Relaxed structures from a DFT study of an O vacancy in amorphous In-Ga-Zn oxide (In:Ga:Zn = 3:1:1)

They can include metastable forms and reference structures, such as a clean host or a free molecule. Learned potentials proposed many of the starting structures, and made any amorphous part.

A periodic cell (Ga14In42O97Zn14, charge +2), relaxed in r2SCAN:
167
Lattice="13.0672 0 0 0 13.0672 0 0 0 13.0672" pbc="T T T"
O 3.995 8.179 0.033
Ga 5.435 1.989 0.067
O 3.573 5.337 0.136
Ga 0.043 8.657 0.362
Ga 12.552 3.785 0.463
O 6.561 9.528 0.523
O 0.158 10.43 0.469
O 6.881 2.829 0.844
O 1.207 3.005 0.8
O 5.706 0.401 0.911
O 6.525 6.541 0.914
O 11.892 2.006 0.957
In 2.459 7.072 1.074
O 9.312 1.115 1.198
In 7.987 8.082 1.205
O 2.59 0.095 1.416
O 9.171 4.285 1.426
In 9.666 11.412 1.44
Zn 4.303 12.388 1.524
In 7.19 4.752 1.579
In 2.853 3.91 1.663
In 4.872 9.046 1.728
In 0.351 12.195 1.687
O 11.896 4.906 1.822
O 0.525 7.853 1.905
In 7.41 0.946 2.027
Ga 10.888 1.155 2.235
O 11.314 12.403 2.164
O 7.895 11.974 2.364
O 2.079 5.616 2.511
O 9.03 9.601 2.519
O 4.996 10.987 2.598
Ga 10.132 5.231 2.68
O 8.757 6.763 2.705
O 3.118 8.437 2.7
O 6.516 8.638 3.031
Ga 7.158 10.423 3.011
O 3.715 2.661 3.07
In 0.094 6.12 3.103
Zn 1.129 9.206 3.186
O 0.495 0.663 3.285
O 0.971 11.032 3.313
In 2.559 0.954 3.454
O 6.481 4.811 3.467
O 10.974 1.918 3.873
O 11.156 6.5 3.866
O 7.499 1.514 3.966
In 9.763 8.152 4.035
In 6.807 6.776 4.22
O 9.477 4.44 4.301
In 12.952 2.39 4.501
O 0.178 4.512 4.545
O 0.886 7.729 4.523
In 4.524 11.137 4.659
Zn 0.273 12.16 4.669
In 7.548 3.566 4.8
In 2.996 7.802 4.787
O 6.679 11.018 4.767
Zn 4.152 3.072 4.875
O 4.852 6.991 4.898
O 3.667 12.976 4.935
Zn 7.343 12.956 4.976
O 11.17 9.275 5.059
O 1.806 1.962 5.261
In 11.114 5.018 5.498
O 8.098 8.005 5.481
O 3.277 9.768 5.485
O 11.769 12.751 5.61
In 10.27 1.34 5.828
O 5.787 2.846 5.818
O 9.104 12.634 5.798
In 10.499 11.034 5.899
O 6.907 5.474 6.05
Zn 12.617 8.193 5.952
O 3.298 4.284 6.089
O 11.66 3.057 6.191
In 1.313 5.158 6.222
Zn 7.184 9.628 6.202
O 8.427 2.49 6.534
O 1.129 12.004 6.458
In 4.777 5.833 6.605
O 12.535 6.241 6.584
O 2.619 6.784 6.692
In 2.434 0.602 6.758
O 6.617 0.081 6.866
Ga 6.614 1.941 7.154
O 8.767 10.315 7.158
In 2.275 10.385 7.198
O 9.869 5.532 7.257
In 7.908 6.583 7.447
O 0.684 9.041 7.392
O 5.707 10.132 7.378
Zn 8.34 12.236 7.602
Zn 9.267 3.774 7.654
In 12.477 12.73 7.719
O 11.289 11.059 7.832
Zn 5.375 12.012 7.793
O 10.942 1.159 7.93
O 3.642 1.909 7.888
Zn 12.334 2.664 7.99
Ga 3.206 3.705 7.969
O 0.739 1.269 8.091
O 1.415 4.133 8.108
O 5.605 7.296 8.112
O 11.118 8.312 8.131
O 3.384 11.968 8.05
Zn 1.769 7.508 8.283
O 4.603 4.801 8.42
In 11.592 6.264 8.476
Ga 9.557 9.261 8.466
Ga 4.984 8.956 8.603
O 3.078 8.99 8.783
O 6.407 2.201 8.934
O 8.44 7.892 8.935
In 12.476 9.76 8.892
O 7.295 5.388 9.233
O 11.958 4.116 9.285
O 9.384 3.215 9.426
O 8.595 12.783 9.375
Zn 9.81 1.287 9.546
O 0.443 6.689 9.461
Ga 5.455 6.023 9.596
O 0.469 11.781 9.554
O 5.353 12.698 9.665
Zn 1.216 0.604 9.84
In 4.366 1.607 9.791
O 9.823 10.111 10.085
In 0.835 3.953 10.2
In 3.688 11.548 10.18
O 2.953 3.423 10.338
O 5.076 9.775 10.333
In 7.309 3.493 10.361
O 10.665 6.181 10.448
Ga 10.455 4.265 10.584
O 3.906 6.674 10.61
In 7.037 0.257 10.736
In 8.444 6.621 10.732
O 10.76 0.088 10.832
O 2.884 0.409 10.892
O 12.528 9.361 10.905
Ga 9.49 11.763 10.908
O 6.496 7.455 10.962
O 0.53 1.992 11.07
In 3.074 8.517 11.111
O 5.568 4.686 11.254
O 5.689 1.823 11.359
O 8.332 1.787 11.378
In 12.736 6.741 11.392
O 2.496 10.479 11.438
In 6.875 9.546 11.527
O 7.698 11.494 11.542
O 8.68 4.652 11.598
In 0.504 11.131 11.58
Ga 3.833 4.19 11.727
In 10.547 9.138 11.806
O 11.038 3.25 12.033
O 0.211 4.848 12.04
In 11.881 1.205 12.085
O 8.704 8.235 12.236
In 5.237 6.589 12.393
O 1.373 7.759 12.359
O 10.239 11.032 12.598
In 1.99 1.373 12.713
O 0.399 12.945 12.729
O 11.614 7.735 12.894
O 3.753 2.715 13.039
In 9.13 2.86 12.98

A periodic cell (Ga14In42O97Zn14, charge +2), relaxed in HSE06:
167
Lattice="13.0672 0 0 0 13.0672 0 0 0 13.0672" pbc="T T T"
O 4.004 8.169 0.046
Ga 5.442 1.996 0.069
O 3.576 5.335 0.135
Ga 0.062 8.659 0.333
Ga 12.547 3.786 0.453
O 6.57 9.515 0.54
O 0.172 10.43 0.456
O 1.207 3.009 0.77
O 5.71 0.423 0.936
O 6.866 2.847 0.86
O 6.528 6.525 0.908
O 11.9 2.006 0.954
In 2.46 7.07 1.065
O 9.304 1.17 1.213
In 7.985 8.064 1.203
O 2.593 0.117 1.422
O 9.159 4.317 1.406
In 9.668 11.384 1.465
Zn 4.303 12.396 1.507
In 2.836 3.911 1.645
In 7.184 4.753 1.6
In 4.876 9.031 1.736
In 0.341 12.194 1.684
O 11.895 4.907 1.815
O 0.528 7.847 1.877
In 7.418 0.945 2.028
O 11.303 12.412 2.13
Ga 10.886 1.163 2.226
O 7.893 11.966 2.348
O 2.051 5.609 2.47
O 9.02 9.599 2.533
O 4.964 10.974 2.576
Ga 10.129 5.243 2.667
O 8.781 6.778 2.693
O 3.124 8.419 2.697
O 6.508 8.632 3.032
Ga 7.164 10.412 3.007
O 3.673 2.693 3.082
In 0.091 6.12 3.09
Zn 1.136 9.2 3.155
O 0.496 0.664 3.279
O 0.941 11.025 3.293
In 2.546 0.976 3.454
O 6.52 4.827 3.493
O 10.99 1.884 3.883
O 11.162 6.5 3.863
O 7.498 1.508 3.96
In 9.756 8.147 4.037
O 9.493 4.436 4.288
In 6.794 6.786 4.252
In 12.943 2.396 4.502
O 0.896 7.729 4.502
O 0.177 4.513 4.55
In 4.506 11.148 4.618
Zn 0.284 12.165 4.664
In 7.577 3.555 4.801
In 2.995 7.814 4.785
O 6.655 11.018 4.75
Zn 4.198 3.113 4.862
O 4.834 6.983 4.904
O 3.651 12.975 4.91
Zn 7.354 12.954 4.987
O 11.149 9.268 5.069
O 1.768 1.941 5.266
In 11.119 5.024 5.486
O 8.098 8.012 5.457
O 3.293 9.777 5.479
O 11.77 12.715 5.62
In 10.289 1.302 5.825
O 5.822 2.845 5.812
O 9.116 12.612 5.805
Zn 12.632 8.192 5.933
In 10.505 11.012 5.935
O 3.298 4.29 6.084
O 6.889 5.497 6.071
O 11.635 3.06 6.189
In 1.308 5.158 6.225
Zn 7.188 9.632 6.205
O 8.452 2.477 6.524
O 1.148 12.006 6.455
In 4.761 5.859 6.622
O 12.53 6.239 6.583
O 2.6 6.785 6.675
In 2.429 0.606 6.753
O 6.631 0.087 6.877
Ga 6.64 1.946 7.158
O 8.774 10.304 7.178
In 2.289 10.389 7.188
O 9.882 5.507 7.255
O 0.685 9.069 7.384
O 5.727 10.129 7.408
In 7.921 6.523 7.478
Zn 9.379 3.708 7.641
Zn 8.346 12.228 7.614
In 12.494 12.718 7.711
Zn 5.381 12.01 7.799
O 10.959 1.147 7.921
O 3.625 1.907 7.896
Ga 3.2 3.701 7.947
O 11.304 11.063 7.853
Zn 12.355 2.659 7.974
O 0.742 1.254 8.084
O 1.415 4.132 8.105
O 5.582 7.295 8.136
O 3.385 11.961 8.052
O 11.115 8.317 8.158
Zn 1.768 7.531 8.272
O 4.573 4.812 8.415
In 11.591 6.272 8.473
Ga 9.546 9.243 8.488
Ga 4.984 8.96 8.62
O 3.08 9.003 8.779
O 6.402 2.219 8.932
O 8.454 7.85 8.929
In 12.481 9.752 8.892
O 11.972 4.108 9.282
O 7.272 5.395 9.259
O 9.401 3.197 9.432
O 0.418 6.741 9.447
O 8.588 12.79 9.39
Zn 9.829 1.266 9.544
Ga 5.434 6.012 9.598
O 0.466 11.792 9.563
O 5.347 12.709 9.665
Zn 1.212 0.595 9.842
In 4.359 1.608 9.789
O 9.776 10.101 10.107
In 0.832 3.918 10.203
In 3.691 11.559 10.173
In 7.323 3.502 10.346
O 5.069 9.782 10.349
O 2.94 3.427 10.355
O 10.672 6.168 10.434
Ga 10.463 4.263 10.582
O 3.928 6.706 10.62
In 7.028 0.273 10.732
In 8.444 6.626 10.75
O 10.719 0.096 10.888
O 2.884 0.412 10.892
O 12.511 9.415 10.903
Ga 9.463 11.757 10.93
O 6.519 7.483 11.001
O 0.519 1.976 11.072
In 3.102 8.536 11.126
O 5.558 4.689 11.25
O 5.655 1.797 11.364
O 8.281 1.82 11.398
In 12.749 6.727 11.377
O 2.506 10.487 11.424
O 7.663 11.503 11.532
O 8.69 4.66 11.574
In 6.867 9.554 11.552
In 0.521 11.138 11.577
Ga 3.836 4.177 11.739
In 10.549 9.144 11.809
O 11.03 3.245 12.038
O 0.201 4.838 12.015
In 11.883 1.203 12.096
O 1.389 7.76 12.34
O 8.73 8.219 12.26
In 5.244 6.585 12.391
O 10.188 11.009 12.619
In 1.99 1.367 12.714
O 0.402 12.944 12.732
O 11.642 7.74 12.85
O 3.755 2.714 13.047
In 9.119 2.883 12.975

A periodic cell (Ga14In42O97Zn14), relaxed in r2SCAN:
167
Lattice="13.0672 0 0 0 13.0672 0 0 0 13.0672" pbc="T T T"
O 3.804 2.718 0.012
Ga 5.473 1.943 0.211
O 3.638 5.322 0.15
Ga 12.549 3.786 0.444
Ga 0.02 8.609 0.374
O 6.579 9.399 0.434
O 0.247 10.379 0.486
O 1.234 3.089 0.725
O 6.962 2.853 0.784
O 6.657 6.492 0.86
O 11.976 1.969 0.985
In 2.497 7.06 1.046
O 9.344 1.108 1.223
In 8.012 8.113 1.264
In 4.652 9.47 1.255
Zn 4.272 12.379 1.281
O 2.483 0.14 1.377
O 5.602 0.646 1.48
O 9.235 4.235 1.454
In 9.789 11.237 1.524
In 7.259 4.733 1.632
In 2.881 3.89 1.692
In 0.421 12.205 1.694
O 11.934 4.869 1.846
O 0.521 7.799 1.899
In 7.521 0.848 2.159
Ga 10.93 1.139 2.243
O 9.626 9.261 2.155
O 11.372 12.393 2.169
O 2.143 5.628 2.517
O 3.147 8.525 2.515
O 7.99 11.805 2.456
O 4.992 11.021 2.644
Ga 10.161 5.159 2.739
O 8.736 6.664 2.789
O 6.818 8.746 3.045
O 3.642 2.655 3.135
In 0.145 6.08 3.119
Zn 1.164 9.199 3.118
Ga 6.764 10.579 3.117
O 0.922 11.01 3.338
O 0.622 0.655 3.384
In 2.767 0.755 3.47
O 6.49 4.794 3.493
O 11.066 1.906 3.872
O 11.197 6.425 3.897
In 9.842 8.127 3.952
O 7.664 1.522 4.073
In 6.867 6.819 4.167
O 9.511 4.343 4.354
In 0.017 2.36 4.505
O 0.958 7.715 4.482
O 0.296 4.468 4.561
In 3.096 7.867 4.633
In 4.198 11.588 4.638
Zn 0.306 12.159 4.719
O 4.913 7.001 4.848
In 7.502 3.575 4.884
O 6.469 11.187 4.884
Zn 4.016 2.979 4.979
O 11.198 9.26 5.045
Zn 7.303 12.998 5.096
O 2.022 1.896 5.303
O 3.268 9.835 5.273
In 11.131 4.961 5.546
O 8.134 8.035 5.496
O 11.779 12.747 5.622
In 10.256 1.393 5.796
O 9.13 12.663 5.788
O 5.724 2.749 5.871
Zn 12.688 8.202 5.893
In 10.515 11.031 5.863
O 6.939 5.488 6.042
Zn 7.171 9.699 6.122
O 11.767 3.007 6.171
O 3.327 4.283 6.186
In 1.376 5.179 6.252
In 4.801 5.853 6.575
O 12.581 6.232 6.562
O 2.69 6.82 6.596
O 1.085 12.005 6.588
O 8.35 2.59 6.68
In 2.32 0.676 6.93
O 3.719 12.115 6.859
O 6.69 0.122 6.999
O 8.793 10.322 7.096
In 2.409 10.389 7.074
O 9.894 5.585 7.245
Ga 6.574 1.957 7.282
In 7.935 6.742 7.348
O 0.737 9.093 7.316
O 5.898 10.108 7.516
Zn 8.386 12.216 7.59
Zn 8.931 4.028 7.817
O 11.251 10.995 7.826
Zn 5.402 11.952 7.792
In 12.397 12.71 7.754
O 10.887 1.143 7.902
O 3.613 1.91 8.034
Zn 12.214 2.653 8.032
Ga 3.278 3.735 8.089
O 5.692 7.268 8.08
O 11.147 8.326 8.131
O 0.662 1.288 8.188
O 1.504 4.228 8.198
Zn 1.819 7.561 8.169
O 4.746 4.771 8.404
In 11.62 6.293 8.445
Ga 9.612 9.329 8.446
Ga 5.073 8.936 8.617
O 3.2 8.985 8.552
O 8.482 7.94 8.921
In 12.555 9.743 8.86
O 6.338 2.102 9.12
O 7.466 5.29 9.098
O 11.989 4.122 9.291
O 0.461 6.85 9.392
O 8.586 12.79 9.36
Zn 9.775 1.297 9.517
O 9.432 3.205 9.453
Ga 5.55 6.011 9.574
O 0.257 11.828 9.587
O 5.135 12.543 9.628
Zn 1.123 0.519 9.932
In 4.257 1.494 9.946
O 9.767 10.141 10.096
In 0.851 3.895 10.22
O 2.993 3.376 10.383
In 7.363 3.517 10.387
O 10.713 6.172 10.416
O 5.118 9.607 10.4
In 6.962 0.226 10.604
Ga 10.504 4.255 10.611
O 3.927 6.551 10.555
In 8.534 6.609 10.667
O 10.65 0.159 10.871
O 6.526 7.248 10.851
O 12.473 9.34 10.881
O 2.297 10.283 10.91
Ga 9.445 11.779 10.941
O 2.769 0.302 10.989
In 3.048 8.382 11.003
In 3.99 11.476 11.026
O 0.502 1.979 11.108
O 5.625 4.565 11.25
In 12.751 6.782 11.328
O 8.161 1.809 11.407
In 6.955 9.476 11.479
O 7.636 11.489 11.485
O 5.433 1.196 11.635
O 8.749 4.672 11.597
In 0.498 11.066 11.576
Ga 3.876 4.164 11.766
In 10.525 9.156 11.814
O 0.163 4.863 11.979
In 11.857 1.161 12.127
O 11.034 3.22 12.076
O 8.687 8.216 12.15
In 5.314 6.54 12.397
O 1.36 7.72 12.352
O 10.223 11.057 12.595
O 0.347 12.886 12.7
In 1.961 1.371 12.754
O 11.602 7.715 12.854
O 3.984 8.072 12.937
In 9.086 2.833 12.984
O 4.222 11.079 12.997

A periodic cell (Ga14In42O97Zn14), relaxed in HSE06:
167
Lattice="13.0672 0 0 0 13.0672 0 0 0 13.0672" pbc="T T T"
O 3.813 2.714 0.021
O 3.642 5.317 0.146
Ga 5.492 1.957 0.202
Ga 12.548 3.783 0.439
Ga 0.032 8.604 0.35
O 6.571 9.38 0.447
O 0.256 10.373 0.466
O 1.236 3.08 0.699
O 6.954 2.889 0.787
O 6.664 6.485 0.85
O 11.977 1.969 0.978
In 2.495 7.051 1.045
O 9.335 1.162 1.246
In 4.642 9.476 1.248
In 8.002 8.104 1.278
Zn 4.284 12.385 1.281
O 2.485 0.139 1.374
O 5.638 0.638 1.44
O 9.23 4.278 1.431
In 9.796 11.206 1.541
In 7.259 4.745 1.648
In 2.87 3.879 1.675
In 0.415 12.197 1.681
O 11.94 4.862 1.846
O 0.52 7.791 1.878
O 11.363 12.398 2.13
In 7.529 0.832 2.162
Ga 10.932 1.143 2.236
O 9.619 9.246 2.168
O 7.999 11.793 2.45
O 2.117 5.61 2.478
O 3.147 8.515 2.511
O 4.996 11.01 2.64
Ga 10.16 5.161 2.739
O 8.734 6.671 2.806
O 3.61 2.661 3.134
In 0.143 6.078 3.112
O 6.834 8.744 3.062
Zn 1.177 9.195 3.09
Ga 6.765 10.575 3.118
O 0.886 11.004 3.313
O 0.625 0.663 3.379
In 2.757 0.759 3.463
O 6.52 4.806 3.509
O 11.088 1.872 3.881
O 11.199 6.419 3.895
In 9.834 8.117 3.96
O 7.633 1.517 4.061
In 6.86 6.824 4.193
O 9.524 4.333 4.347
In 0.027 2.369 4.499
O 0.968 7.716 4.463
O 0.308 4.471 4.566
In 3.097 7.878 4.637
In 4.194 11.594 4.624
Zn 0.312 12.164 4.706
In 7.507 3.566 4.884
O 4.898 6.995 4.853
O 6.463 11.191 4.877
Zn 4.022 2.993 4.975
O 11.169 9.251 5.058
Zn 7.317 12.999 5.111
O 2.015 1.887 5.301
O 3.262 9.846 5.258
In 11.131 4.955 5.542
O 8.127 8.027 5.512
O 11.78 12.711 5.629
In 10.299 1.358 5.801
O 9.146 12.658 5.802
O 5.731 2.746 5.867
Zn 12.697 8.198 5.875
In 10.517 11.015 5.899
O 6.922 5.497 6.053
Zn 7.171 9.707 6.138
O 11.772 3.002 6.159
O 3.323 4.291 6.19
In 1.371 5.179 6.263
In 4.79 5.869 6.588
O 12.571 6.223 6.562
O 2.671 6.82 6.588
O 1.101 12.014 6.573
O 8.352 2.591 6.669
O 3.718 12.121 6.848
In 2.331 0.679 6.92
O 6.697 0.125 7.01
O 8.799 10.323 7.117
In 2.406 10.399 7.054
O 9.898 5.571 7.24
Ga 6.585 1.961 7.278
O 0.728 9.115 7.309
In 7.932 6.718 7.356
O 5.904 10.118 7.537
Zn 8.388 12.219 7.607
In 12.427 12.698 7.748
Zn 8.957 4.005 7.819
O 11.271 11.004 7.841
Zn 5.392 11.963 7.797
O 10.916 1.128 7.9
Zn 12.237 2.647 8.019
O 3.595 1.915 8.05
Ga 3.275 3.739 8.085
O 5.679 7.279 8.089
O 11.132 8.33 8.147
O 0.679 1.272 8.179
O 1.504 4.232 8.206
Zn 1.819 7.591 8.163
O 4.717 4.801 8.409
In 11.611 6.301 8.441
O 3.198 9.024 8.527
Ga 9.592 9.313 8.465
Ga 5.065 8.948 8.625
O 8.485 7.909 8.918
In 12.546 9.73 8.858
O 6.336 2.119 9.109
O 7.454 5.29 9.105
O 11.999 4.108 9.292
O 0.432 6.893 9.383
O 8.58 12.8 9.379
Zn 9.798 1.279 9.514
O 9.437 3.188 9.458
Ga 5.546 6.024 9.58
O 0.28 11.828 9.584
O 5.133 12.552 9.643
Zn 1.131 0.515 9.933
In 4.258 1.496 9.945
O 9.745 10.139 10.104
In 0.849 3.869 10.223
O 2.984 3.376 10.401
In 7.36 3.523 10.382
O 10.713 6.158 10.4
O 5.123 9.609 10.411
In 6.962 0.241 10.615
Ga 10.507 4.247 10.606
O 3.936 6.591 10.558
In 8.529 6.606 10.675
O 10.625 0.159 10.917
O 6.53 7.247 10.866
O 12.459 9.383 10.875
O 2.318 10.282 10.936
O 2.78 0.308 10.997
In 3.063 8.392 11.037
In 3.999 11.479 11.031
Ga 9.426 11.774 10.959
O 0.496 1.965 11.107
O 5.616 4.574 11.242
In 12.757 6.761 11.317
O 8.132 1.835 11.426
In 6.95 9.476 11.502
O 7.612 11.491 11.474
O 5.438 1.231 11.619
O 8.752 4.675 11.576
In 0.511 11.066 11.565
Ga 3.883 4.149 11.776
In 10.521 9.157 11.807
O 0.156 4.852 11.962
In 11.86 1.163 12.13
O 11.025 3.216 12.079
O 8.687 8.217 12.15
O 1.366 7.707 12.342
In 5.315 6.533 12.398
O 10.176 11.029 12.612
O 0.348 12.88 12.697
In 1.962 1.359 12.753
O 11.618 7.722 12.812
In 9.075 2.857 12.985
O 3.987 8.058 12.958
O 4.24 11.083 12.994

A periodic cell (Ga14In42O97Zn14), relaxed in r2SCAN:
167
Lattice="13.0672 0 0 0 13.0672 0 0 0 13.0672" pbc="T T T"
O 3.696 2.692 0.012
O 4.465 11.093 0.004
O 3.626 5.374 0.076
Ga 5.371 2.02 0.221
Ga 0.061 8.641 0.32
O 6.469 8.894 0.349
O 0.258 10.41 0.448
Ga 12.513 3.77 0.454
O 6.91 2.864 0.819
O 1.147 3.022 0.833
O 11.864 1.982 0.974
In 2.5 7.069 1.019
O 9.285 1.081 1.244
In 8.181 8.256 1.302
In 4.653 9.454 1.32
O 2.461 0.132 1.424
O 9.09 4.343 1.414
In 7.082 4.903 1.415
Zn 4.234 12.377 1.393
O 5.518 0.688 1.476
In 2.872 3.952 1.535
In 9.716 11.365 1.513
In 0.389 12.206 1.672
O 11.858 4.9 1.804
O 0.53 7.845 1.866
In 7.423 0.937 2.14
O 11.343 12.401 2.178
Ga 10.883 1.135 2.259
O 9.653 9.403 2.252
O 7.871 11.836 2.39
O 2.096 5.634 2.466
O 3.16 8.506 2.529
Ga 10.093 5.213 2.674
O 8.714 6.772 2.709
O 4.913 11.025 2.793
O 6.783 8.79 2.991
O 3.646 2.83 3.087
In 0.104 6.112 3.054
Zn 1.166 9.218 3.115
Ga 6.732 10.619 3.17
O 0.445 0.68 3.307
In 2.492 1.126 3.33
O 0.948 11.033 3.31
O 6.565 4.855 3.4
O 11.161 6.49 3.838
O 10.915 1.921 3.888
In 9.86 8.176 4.002
O 7.64 1.528 4.069
In 6.873 6.827 4.181
O 9.493 4.447 4.317
In 12.89 2.387 4.507
O 0.154 4.515 4.516
O 0.939 7.723 4.451
In 3.062 7.81 4.646
Zn 0.29 12.175 4.674
O 3.692 0.232 4.754
In 7.55 3.605 4.815
Zn 4.203 3.006 4.877
O 4.918 7.02 4.869
In 4.346 11.378 4.926
O 6.542 11.155 4.956
O 11.228 9.272 5.102
Zn 7.302 13.033 5.12
O 1.72 2.043 5.283
O 3.209 9.742 5.384
In 11.135 5.03 5.497
O 8.161 8.028 5.484
O 11.77 12.769 5.604
O 9.111 12.634 5.827
In 10.222 1.369 5.857
O 5.817 2.82 5.866
Zn 12.72 8.183 5.901
In 10.535 11.043 5.906
O 6.94 5.501 6.01
O 3.358 4.218 6.116
O 11.639 3.062 6.203
In 1.372 5.069 6.17
Zn 7.226 9.648 6.191
O 1.129 11.994 6.485
O 8.4 2.552 6.635
In 4.793 5.825 6.58
O 12.596 6.235 6.562
O 2.654 6.738 6.574
In 2.477 0.639 6.662
O 6.67 0.114 7.015
O 8.82 10.31 7.149
O 3.716 11.939 7.105
O 9.897 5.586 7.243
In 2.338 10.351 7.188
Ga 6.603 1.965 7.272
In 7.925 6.655 7.401
O 0.723 9.025 7.38
O 5.896 10.067 7.521
Zn 8.374 12.205 7.631
Zn 9.157 3.908 7.74
In 12.504 12.718 7.704
O 11.305 11.04 7.84
O 10.945 1.121 7.929
Zn 5.45 11.927 7.92
O 3.635 1.85 7.998
Zn 12.325 2.624 7.986
Ga 3.273 3.672 8.02
O 0.76 1.267 8.103
O 1.483 4.162 8.113
O 5.676 7.225 8.126
Zn 1.811 7.444 8.185
O 11.132 8.302 8.197
O 4.729 4.736 8.38
In 11.643 6.257 8.449
Ga 9.588 9.276 8.484
O 3.166 8.87 8.65
Ga 5.045 8.896 8.61
In 12.529 9.749 8.883
O 8.417 7.934 8.956
O 6.358 2.105 9.095
O 7.464 5.313 9.124
O 11.977 4.09 9.268
O 9.424 3.164 9.444
O 0.47 6.723 9.425
O 8.575 12.764 9.41
Zn 9.819 1.251 9.532
O 0.404 11.789 9.528
Ga 5.578 5.949 9.619
O 5.201 12.544 9.727
Zn 1.228 0.543 9.845
In 4.281 1.545 9.954
O 9.784 10.12 10.108
In 0.845 3.891 10.175
O 2.978 3.437 10.333
In 7.363 3.49 10.37
O 10.709 6.145 10.418
O 5.111 9.569 10.395
O 3.792 6.401 10.475
Ga 10.493 4.228 10.596
In 6.984 0.219 10.707
In 8.524 6.578 10.679
O 10.682 0.103 10.885
O 12.508 9.377 10.904
O 2.811 0.301 10.997
O 6.481 7.208 10.971
In 3.123 8.331 11.017
Ga 9.44 11.751 10.958
O 0.522 1.965 11.057
O 5.639 4.605 11.146
O 2.39 10.263 11.079
In 4.041 11.484 11.107
O 8.217 1.799 11.42
Ga 3.787 4.686 11.413
In 12.752 6.721 11.357
In 6.946 9.402 11.447
In 0.562 11.111 11.546
O 7.624 11.414 11.529
O 5.479 1.311 11.625
O 8.738 4.65 11.583
In 10.566 9.155 11.814
O 0.195 4.816 11.996
In 11.876 1.181 12.099
O 11.018 3.22 12.068
O 8.732 8.191 12.184
O 1.379 7.709 12.322
O 10.179 11.03 12.618
In 1.984 1.405 12.736
O 0.368 12.919 12.696
In 5.634 6.564 12.794
O 11.63 7.715 12.856
O 4.047 8.008 12.947
In 9.062 2.85 13.026
